Relaxed structures from a DFT study of Fe on Al's site at the threading screw (c-type) dislocation in AlN (P63mc)

They can include metastable forms and reference structures, such as a clean host or a free molecule. Learned potentials proposed many of the starting structures, and made any amorphous part.

The defect in the dipole's cell (Al335FeN336, charge +1, net moment 4 μB), relaxed in r2SCAN:
672
Lattice="17.0646 -18.8737 2.4891 20.2065 18.8737 -2.4891 0 0 9.9566" pbc="T T T"
N 26.647 11.685 -1.416
N 17.377 11.674 -1.325
N 15.83 14.341 -1.308
N 20.461 11.692 -1.202
N 23.555 11.696 -1.234
N 18.907 14.405 -1.094
Al 14.231 9.882 -1.019
N 22.007 14.404 -1.047
Al 26.673 9.885 -0.872
Al 15.803 7.216 -0.822
Al 17.355 9.877 -0.763
Al 15.796 12.538 -0.824
N 20.444 17.108 -0.794
Al 25.11 7.202 -0.745
Al 20.456 9.885 -0.652
Al 23.562 9.892 -0.689
Al 25.122 12.581 -0.674
Al 17.348 4.5 -0.556
Al 18.902 7.186 -0.646
Al 22.007 7.191 -0.62
Al 18.903 12.58 -0.62
Al 22.011 12.585 -0.572
Al 20.452 4.495 -0.465
Al 23.561 4.499 -0.518
Al 17.341 15.27 -0.508
Al 20.457 15.276 -0.387
Al 18.903 1.806 -0.231
Al 22.007 1.807 -0.221
N 4.911 4.51 -0.107
Al 23.51 -0.881 0.119
Al 1.794 0.886 0.091
Al 4.895 0.886 0.09
Al 35.939 0.88 0.137
N 30.988 1.718 0.137
N 7.98 4.618 0.097
Al 14.122 -0.925 0.2
Al 7.939 0.93 0.25
N 9.334 2.077 0.173
N 32.801 4.48 0.218
Al 26.525 -0.892 0.302
Al 32.737 0.888 0.272
N 9.6 7.212 0.404
Al 15.771 -3.582 0.495
Al 25.075 -3.59 0.535
Al 6.453 3.598 0.481
N 11.159 9.901 0.549
N 11.07 -4.502 0.602
Fe 29.599 -1.459 0.571
N 11.16 4.505 0.588
N 29.764 -4.503 0.694
Al 11.064 1.5 0.673
N 29.684 4.509 0.676
Al 12.67 -3.529 0.825
Al 7.98 6.351 0.809
N 12.711 7.205 0.762
Al 26.606 -6.336 0.902
Al 31.274 3.546 0.914
Al 9.448 3.773 0.882
N 28.184 7.198 0.884
N 14.26 9.898 0.882
Al 28.079 -3.739 0.988
N 12.875 1.959 1.038
N 26.634 9.881 1.028
N 7.981 -4.484 1.057
N 31.429 -1.9 1.099
N 26.597 4.521 1.126
N 14.284 4.551 1.097
N 15.819 7.207 1.078
N 17.366 9.891 1.135
N 15.816 12.585 1.071
Al 11.135 -6.284 1.181
N 9.564 -1.734 1.222
Al 11.118 6.303 1.168
N 25.074 7.201 1.151
N 20.453 9.893 1.249
N 23.54 9.9 1.211
N 25.093 12.598 1.228
Al 9.576 -8.989 1.322
Al 29.736 -6.308 1.279
N 4.903 -4.474 1.347
N 28.105 1.85 1.308
N 17.349 4.469 1.344
Al 29.777 6.296 1.284
N 18.904 7.177 1.254
N 21.994 7.184 1.282
Al 12.673 8.995 1.321
N 18.91 12.603 1.28
N 22 12.603 1.328
N 20.445 4.469 1.436
N 23.539 4.476 1.384
N 17.363 15.31 1.387
Al 9.569 -3.616 1.512
N 6.429 -1.772 1.528
Al 28.223 8.99 1.47
Al 14.227 11.68 1.48
N 20.456 15.304 1.512
Al 8.02 -6.297 1.553
Al 31.306 -3.658 1.604
N 34.38 -1.747 1.636
N 15.773 1.745 1.58
N 25.075 1.77 1.574
Al 12.705 3.678 1.559
Al 28.18 3.704 1.616
Al 14.237 6.34 1.576
Al 26.649 6.326 1.646
Al 15.79 8.999 1.624
N 3.348 -1.768 1.67
N 18.886 1.764 1.671
N 21.993 1.766 1.681
Al 25.103 8.994 1.721
Al 26.656 11.656 1.667
Al 15.807 14.345 1.744
Al 29.606 0.959 1.825
Al 17.337 6.291 1.814
Al 18.899 8.98 1.801
Al 22.004 8.988 1.836
Al 17.353 11.671 1.751
Al 23.558 11.686 1.844
Al 6.472 -3.607 1.916
Al 15.774 3.602 1.915
Al 20.447 6.288 1.914
Al 23.552 6.296 1.864
Al 20.454 11.682 1.874
N 17.308 -0.934 1.992
N 20.432 -0.927 1.984
N 23.538 -0.93 2.024
N 1.792 0.926 1.991
N 4.898 0.932 1.996
N 35.94 0.932 2.032
Al 25.101 3.612 1.966
Al 18.902 14.374 1.983
Al 22.009 14.378 2.03
Al 3.361 -3.599 2.077
N 14.1 -0.979 2.12
N 7.944 0.944 2.114
Al 18.885 3.596 2.076
Al 21.995 3.598 2.092
Al 7.885 -0.884 2.223
N 26.586 -0.933 2.164
N 29.452 -0.815 2.179
Al 10.674 -0.716 2.204
Al 14.14 0.943 2.188
N 32.747 0.981 2.181
N 18.86 -14.378 2.334
N 18.877 -3.614 2.262
N 21.995 -3.612 2.283
Al 4.895 -0.909 2.336
Al 32.782 -0.924 2.271
Al 17.32 0.906 2.337
Al 26.569 0.904 2.265
Al 20.456 17.068 2.281
N 15.728 -14.384 2.43
N 20.434 -6.295 2.443
N 15.757 -3.621 2.391
N 25.11 -3.611 2.439
Al 1.8 -0.908 2.377
Al 35.956 -0.908 2.375
Al 20.435 0.907 2.371
Al 23.536 0.912 2.365
N 10.975 1.002 2.436
N 6.471 3.624 2.387
N 17.309 -11.693 2.517
N 20.424 -11.679 2.487
N 18.874 -8.992 2.522
N 17.321 -6.303 2.494
N 23.553 -6.295 2.543
N 23.524 -11.641 2.607
N 15.764 -9.008 2.634
N 21.984 -8.975 2.556
N 14.19 -11.69 2.696
N 25.107 -8.982 2.74
N 14.211 -6.342 2.693
N 12.641 -3.682 2.73
Al 15.745 -1.771 2.729
Al 18.873 -1.784 2.667
Al 21.982 -1.782 2.686
Al 3.352 1.784 2.675
N 9.553 3.7 2.741
N 8.025 6.33 2.709
N 26.664 -6.292 2.803
Al 25.075 -1.776 2.813
Al 6.434 1.788 2.775
Al 34.402 1.774 2.792
N 31.291 3.699 2.799
Al 17.31 -15.295 2.878
Al 20.418 -15.293 2.856
N 12.643 -8.995 2.889
Al 20.433 -4.479 2.916
N 28.207 -3.6 2.86
Al 18.874 -12.597 3.035
N 11.074 -11.682 3.001
Al 17.331 -4.482 2.968
Al 23.537 -4.479 3.007
Al 9.492 1.853 3.046
Al 4.907 4.488 2.968
Al 14.197 -15.301 3.053
Al 15.769 -12.6 3.138
Al 21.971 -12.584 3.081
Al 17.333 -9.901 3.147
Al 20.428 -9.886 3.11
Al 18.883 -7.186 3.073
Al 21.98 -7.175 3.102
N 11.087 -6.302 3.082
Al 28.197 -1.742 3.114
N 11.16 6.28 3.069
Al 23.518 -9.864 3.226
N 9.536 -8.989 3.22
Al 15.792 -7.209 3.195
N 29.784 -6.263 3.179
Al 14.246 -4.54 3.177
Al 7.976 4.525 3.228
N 29.741 6.309 3.185
N 12.711 8.974 3.222
Al 14.228 -9.897 3.327
Al 25.08 -7.184 3.284
Al 26.617 -4.485 3.3
Al 12.73 -1.959 3.316
Al 32.895 4.541 3.269
Al 12.663 -12.595 3.385
N 9.427 -3.722 3.381
Al 31.421 1.97 3.366
N 28.194 8.994 3.37
N 14.271 11.669 3.378
Al 26.635 -9.874 3.479
Al 12.682 -7.202 3.479
N 7.959 -6.328 3.453
N 31.341 -3.53 3.515
N 12.673 3.524 3.456
N 28.101 3.748 3.474
N 14.252 6.271 3.471
N 26.612 6.334 3.545
Al 9.566 7.194 3.474
N 15.813 8.973 3.522
Al 11.125 -9.893 3.626
Al 28.19 -7.181 3.593
N 25.083 8.998 3.621
Al 11.125 9.886 3.628
N 17.383 11.663 3.646
N 26.638 11.674 3.568
N 15.864 14.341 3.629
Al 11.104 -4.512 3.667
N 29.676 1.315 3.656
Al 11.075 4.496 3.686
N 17.353 6.265 3.713
N 18.914 8.968 3.701
N 22.002 8.982 3.737
N 23.552 11.701 3.745
Al 9.57 -7.205 3.839
Al 29.727 -4.485 3.774
N 6.43 -3.574 3.826
N 10.967 -1.372 3.8
N 15.791 3.56 3.806
Al 29.774 4.53 3.769
N 20.451 6.268 3.813
N 23.54 6.277 3.765
N 20.463 11.688 3.775
N 25.085 3.577 3.872
Al 12.664 7.187 3.851
N 18.921 14.392 3.884
N 22.013 14.405 3.932
N 3.342 -3.57 3.977
N 18.893 3.569 3.974
N 21.992 3.569 3.991
Al 28.219 7.21 3.955
Al 14.23 9.872 3.963
N 7.905 -0.866 4.07
N 14.132 0.864 4.102
N 26.583 0.87 4.116
Al 26.664 9.882 4.111
Al 15.811 12.535 4.144
Al 7.971 -4.591 4.173
Al 9.29 -2.053 4.205
N 4.882 -0.875 4.236
N 32.832 -0.852 4.181
N 17.318 0.874 4.229
Al 28.014 2.022 4.173
Al 14.201 4.483 4.151
Al 26.618 4.592 4.247
Al 15.78 7.183 4.156
Al 25.092 7.222 4.238
Al 17.35 9.865 4.213
N 20.468 17.106 4.182
N 1.796 -0.877 4.276
N 35.967 -0.871 4.27
N 20.44 0.878 4.269
N 23.543 0.879 4.265
Al 12.465 1.764 4.259
Al 18.891 7.179 4.331
Al 20.452 9.882 4.327
Al 23.555 9.898 4.291
Al 25.121 12.585 4.305
Al 4.905 -4.5 4.426
Al 17.319 4.488 4.42
Al 21.998 7.191 4.36
Al 18.907 12.571 4.36
Al 22.011 12.586 4.407
Al 31.39 -1.927 4.481
Al 20.439 4.492 4.513
Al 23.546 4.501 4.461
Al 17.363 15.255 4.471
N 15.814 -1.826 4.624
N 18.906 -1.811 4.566
N 22.029 -1.808 4.587
N 3.379 1.811 4.576
Al 15.714 1.799 4.599
Al 20.466 15.274 4.591
Al 6.435 -1.806 4.665
N 25.191 -1.802 4.717
Al 34.411 -1.807 4.679
N 6.517 1.811 4.676
Al 18.871 1.803 4.74
Al 25.099 1.812 4.696
N 34.461 1.826 4.686
N 17.308 -15.261 4.778
N 20.423 -15.26 4.757
N 20.455 -4.496 4.817
Al 3.351 -1.806 4.754
Al 21.991 1.806 4.762
N 14.189 -15.255 4.946
N 18.877 -12.578 4.935
N 17.34 -4.508 4.868
N 23.585 -4.492 4.911
N 9.698 1.858 4.903
N 4.938 4.5 4.871
N 15.76 -12.576 5.038
N 21.988 -12.567 4.982
N 17.331 -9.898 5.046
N 20.44 -9.881 5.011
N 18.891 -7.194 4.974
N 22.005 -7.182 5.004
N 23.549 -9.868 5.125
N 15.793 -7.229 5.094
N 14.272 -4.616 5.073
N 12.918 -2.075 5.149
N 28.498 -1.748 5.068
Al 17.356 -0.885 5.064
Al 20.456 -0.885 5.06
Al 23.579 -0.878 5.099
Al 1.825 0.887 5.07
Al 4.936 0.883 5.08
Al 36.008 0.887 5.114
N 8.058 4.517 5.118
Al 17.311 -17.09 5.181
N 14.212 -9.881 5.226
N 25.124 -7.188 5.182
N 26.715 -4.49 5.189
Al 14.313 -0.929 5.226
Al 26.773 -0.883 5.225
Al 8.129 0.924 5.179
N 31.583 2.082 5.175
N 32.9 4.604 5.17
N 12.653 -12.54 5.277
Al 18.897 -3.579 5.34
Al 32.975 0.946 5.318
Al 18.873 -14.394 5.411
N 26.672 -9.884 5.377
N 12.653 -7.205 5.381
Al 22.004 -3.578 5.359
N 9.612 7.195 5.372
Al 15.772 -14.393 5.507
N 11.094 -9.885 5.526
N 28.241 -7.197 5.491
Al 20.44 -6.276 5.521
Al 15.799 -3.597 5.456
Al 25.114 -3.573 5.53
Al 6.479 3.581 5.475
N 11.159 9.881 5.527
Al 17.333 -11.697 5.595
Al 20.427 -11.686 5.564
Al 18.886 -8.986 5.599
Al 21.98 -8.973 5.637
Al 17.345 -6.288 5.568
Al 23.544 -6.275 5.623
N 11.092 -4.501 5.567
Al 29.895 1.406 5.569
N 11.181 4.5 5.58
Al 23.515 -11.667 5.694
Al 15.798 -9.004 5.714
N 9.541 -7.198 5.739
N 29.837 -4.513 5.665
Al 11.188 -1.499 5.651
N 29.762 4.515 5.67
N 12.708 7.188 5.748
Al 14.237 -11.674 5.771
Al 25.085 -8.982 5.817
Al 14.273 -6.348 5.785
Al 9.581 3.528 5.804
Al 8.019 6.294 5.779
Al 26.648 -6.286 5.872
Al 12.804 -3.771 5.859
Al 28.237 -3.548 5.879
N 28.193 7.209 5.856
N 14.263 9.877 5.861
Al 12.683 -8.992 5.966
N 9.377 -1.957 6.018
N 28.106 1.939 6.008
Al 31.443 3.735 5.969
N 14.272 4.482 6.034
N 26.647 9.902 6.011
N 15.85 12.53 6.042
Al 11.13 -11.671 6.086
Al 11.134 -6.299 6.146
N 7.968 -4.548 6.077
N 26.625 4.545 6.146
N 15.814 7.183 6.051
N 25.084 7.209 6.137
N 17.374 9.867 6.111
N 12.688 1.735 6.199
Al 11.115 6.281 6.159
N 18.908 7.171 6.231
N 20.458 9.889 6.228
N 23.546 9.905 6.191
N 25.106 12.61 6.204
Al 9.577 -8.987 6.298
Al 29.742 -6.302 6.268
N 4.903 -4.467 6.326
N 31.438 -1.877 6.315
N 17.35 4.471 6.322
Al 29.785 6.311 6.255
N 22 7.182 6.261
Al 12.675 8.98 6.3
N 18.919 12.592 6.261
N 22.008 12.605 6.307
N 20.454 4.468 6.414
N 23.553 4.47 6.362
Al 28.231 9.001 6.447
Al 14.238 11.66 6.448
N 17.376 15.29 6.378
Al 9.547 -3.676 6.538
N 15.823 1.772 6.503
Al 12.683 3.615 6.489
Al 14.232 6.294 6.53
N 20.468 15.303 6.49
Al 8.014 -6.337 6.555
Al 31.348 -3.726 6.619
N 34.455 -1.779 6.577
N 6.479 -1.743 6.561
N 25.15 1.748 6.596
N 18.905 1.767 6.642
Al 28.213 3.657 6.559
Al 26.664 6.34 6.637
Al 15.791 8.98 6.597
Al 26.68 11.69 6.645
N 3.367 -1.764 6.655
N 22.017 1.766 6.663
Al 25.113 9.006 6.701
Al 17.37 11.643 6.731
Al 15.852 14.267 6.749
Al 17.34 6.289 6.792
Al 23.561 6.294 6.84
Al 18.907 8.971 6.78
Al 22.011 8.987 6.815
Al 23.57 11.693 6.822
Al 6.478 -3.601 6.896
Al 29.975 -0.973 6.878
Al 15.781 3.606 6.892
Al 25.124 3.607 6.941
Al 20.453 6.286 6.892
Al 20.464 11.679 6.853
N 17.354 -0.932 6.969
N 20.459 -0.926 6.961
N 23.578 -0.93 6.993
N 1.82 0.927 6.971
N 4.943 0.934 6.975
N 35.987 0.929 7.017
Al 18.894 3.597 7.05
Al 18.917 14.368 6.961
Al 22.022 14.38 7.009
N 17.333 -17.06 7.08
Al 3.368 -3.596 7.06
N 26.77 -0.977 7.134
N 14.308 -0.943 7.09
N 8.152 0.98 7.1
Al 22.007 3.597 7.071
N 18.893 -3.613 7.241
Al 8.113 -0.942 7.168
Al 11.577 0.717 7.181
N 30.031 0.743 7.237
Al 14.367 0.884 7.199
N 32.946 0.923 7.173
Al 26.786 0.957 7.193
N 18.88 -14.375 7.312
N 22.008 -3.613 7.259
Al 4.933 -0.906 7.32
Al 32.963 -0.907 7.265
Al 17.359 0.909 7.31
Al 20.455 0.909 7.347
Al 23.576 0.912 7.336
Al 20.47 17.068 7.262
N 15.767 -14.365 7.407
N 20.442 -6.298 7.421
N 15.781 -3.623 7.362
N 25.124 -3.616 7.425
N 11.278 -0.999 7.413
Al 1.82 -0.906 7.358
Al 35.993 -0.911 7.358
N 6.493 3.621 7.371
N 17.324 -11.685 7.495
N 20.437 -11.683 7.466
N 18.882 -8.992 7.5
N 21.993 -8.985 7.536
N 17.331 -6.304 7.469
N 23.557 -6.299 7.523
N 23.548 -11.675 7.59
N 15.775 -8.995 7.614
Al 18.9 -1.783 7.648
N 14.22 -11.65 7.672
N 25.107 -9 7.714
N 14.228 -6.327 7.686
N 12.699 -3.697 7.719
Al 15.818 -1.787 7.75
Al 22.003 -1.782 7.659
Al 25.111 -1.765 7.749
Al 3.378 1.784 7.651
Al 6.506 1.771 7.71
N 9.609 3.682 7.709
N 8.038 6.339 7.671
Al 20.438 -15.294 7.834
N 26.66 -6.339 7.763
N 28.218 -3.705 7.768
Al 34.448 1.779 7.809
Al 17.334 -15.292 7.858
N 12.649 -8.981 7.867
Al 17.345 -4.486 7.943
Al 20.442 -4.48 7.895
N 31.307 3.574 7.851
Al 4.918 4.48 7.95
Al 14.238 -15.275 8.014
Al 18.884 -12.596 8.014
N 11.094 -11.659 7.988
N 11.092 -6.276 8.047
Al 23.541 -4.48 7.988
Al 12.76 -1.852 8.023
Al 15.784 -12.586 8.115
Al 21.983 -12.595 8.063
Al 17.34 -9.896 8.127
Al 20.434 -9.89 8.089
Al 18.89 -7.187 8.052
Al 21.984 -7.182 8.081
Al 31.287 1.698 8.082
N 11.163 6.301 8.06
Al 23.527 -9.888 8.202
N 9.542 -8.968 8.199
Al 15.803 -7.201 8.183
N 29.781 -6.306 8.169
Al 14.275 -4.523 8.205
Al 26.617 -4.547 8.236
Al 8.004 4.538 8.157
N 29.738 6.264 8.155
N 12.713 8.986 8.2
Al 14.24 -9.874 8.31
Al 25.075 -7.206 8.257
Al 28.045 -1.971 8.296
Al 9.521 1.959 8.296
Al 32.892 4.474 8.285
N 28.198 8.979 8.347
N 14.266 11.676 8.349
Al 12.706 -12.535 8.374
N 9.579 -3.521 8.436
N 12.825 3.723 8.359
N 14.292 6.328 8.431
Al 26.635 -9.893 8.454
Al 12.686 -7.189 8.453
N 8 -6.269 8.45
N 31.433 -3.763 8.478
N 28.18 3.524 8.478
N 26.644 6.288 8.532
Al 9.567 7.197 8.458
N 15.822 8.994 8.498
Al 11.129 -9.875 8.608
Al 28.184 -7.206 8.575
N 29.836 -1.461 8.647
Al 11.147 4.51 8.645
N 25.096 8.988 8.599
Al 11.122 9.882 8.606
Al 11.176 -4.494 8.665
Al 29.743 -4.526 8.749
Al 29.791 4.479 8.741
N 17.365 6.276 8.694
N 23.55 6.272 8.74
N 18.917 8.973 8.681
N 22.006 8.982 8.715
Al 9.588 -7.184 8.83
N 6.461 -3.559 8.787
N 11.284 1.374 8.778
N 15.822 3.574 8.802
N 25.095 3.565 8.837
N 20.459 6.27 8.792
Al 12.681 7.202 8.818
N 18.911 3.57 8.95
Al 28.231 7.193 8.942
N 3.36 -3.569 8.958
N 14.346 0.866 9.047
N 22.004 3.57 8.969
Al 8.051 -4.483 9.131
N 8.12 -0.862 9.083
N 32.928 -0.889 9.127
N 26.701 0.853 9.124
Al 14.282 4.59 9.15
Al 31.52 -2.049 9.199
Al 9.786 -1.763 9.24
N 4.934 -0.873 9.213
N 17.37 0.875 9.21
N 20.457 0.877 9.246
N 23.56 0.872 9.231
Al 12.962 2.053 9.183
Al 26.659 4.52 9.197
N 1.812 -0.878 9.256
N 35.98 -0.88 9.258
Al 4.934 -4.488 9.402
Al 28.181 1.895 9.416
N 18.871 -1.811 9.548
Al 6.538 -1.798 9.581
N 21.982 -1.813 9.559
N 25.06 -1.819 9.644
N 3.344 1.812 9.55
N 6.437 1.827 9.606
Al 15.818 1.806 9.64
Al 25.125 1.811 9.629
N 20.436 -15.26 9.734
Al 3.382 -1.803 9.725
N 15.734 -1.811 9.652
Al 34.433 -1.816 9.691
N 34.323 1.798 9.713
N 17.319 -15.261 9.759
N 17.312 -4.502 9.847
N 20.434 -4.499 9.795
N 14.204 -15.264 9.918
N 18.876 -12.576 9.914
N 23.549 -4.505 9.888
N 12.552 -1.859 9.88
N 15.759 -12.577 10.016
N 21.99 -12.574 9.963
N 17.321 -9.89 10.027
N 20.434 -9.883 9.99
N 18.877 -7.192 9.953
N 21.991 -7.188 9.98
Al 20.426 -0.885 10.04
N 23.541 -9.877 10.1
N 15.765 -7.204 10.08
N 26.623 -4.596 10.14
N 14.192 -4.519 10.096
N 27.892 -2.077 10.12
Al 17.315 -0.883 10.054
Al 17.334 -17.09 10.164
N 14.202 -9.889 10.21
N 25.094 -7.221 10.157
N 12.646 -12.587 10.275
Al 18.877 -3.58 10.319
Al 21.98 -3.58 10.338
Al 18.88 -14.393 10.389
N 26.667 -9.886 10.356
N 12.637 -7.201 10.351
Al 15.774 -14.393 10.482
Al 20.428 -11.688 10.542
N 11.09 -9.896 10.506
N 28.222 -7.206 10.477
Al 20.429 -6.278 10.499
Al 17.329 -11.694 10.573
Al 18.88 -8.985 10.578
Al 21.975 -8.977 10.613
Al 17.33 -6.282 10.551
Al 23.528 -6.285 10.598
Al 23.519 -11.672 10.664
Al 15.783 -8.993 10.694
N 9.544 -7.194 10.727
Al 14.229 -11.69 10.755
Al 25.073 -8.998 10.796
Al 14.23 -6.297 10.758
Al 12.676 -8.989 10.945
Al 11.122 -11.692 11.06
N 17.284 -17.066 12.065
